Relaxed crystal structures

CsYGeS4 (P21), relaxed in r2SCAN:
{"group": "P2_1", "cell": {"a": 6.482, "b": 6.777, "c": 9.432, "beta": 108.81}, "sites": [["Cs", "2a", 0.2374, 0, 0.4382], ["Y", "2a", 0.2699, 0.0242, 0.954], ["Ge", "2a", 0.2843, 0.4874, 0.1631], ["S", "2a", 0.0644, 0.4193, 0.9356], ["S", "2a", 0.085, 0.4925, 0.3113], ["S", "2a", 0.4662, 0.751, 0.7975], ["S", "2a", 0.4894, 0.7554, 0.1843]]}
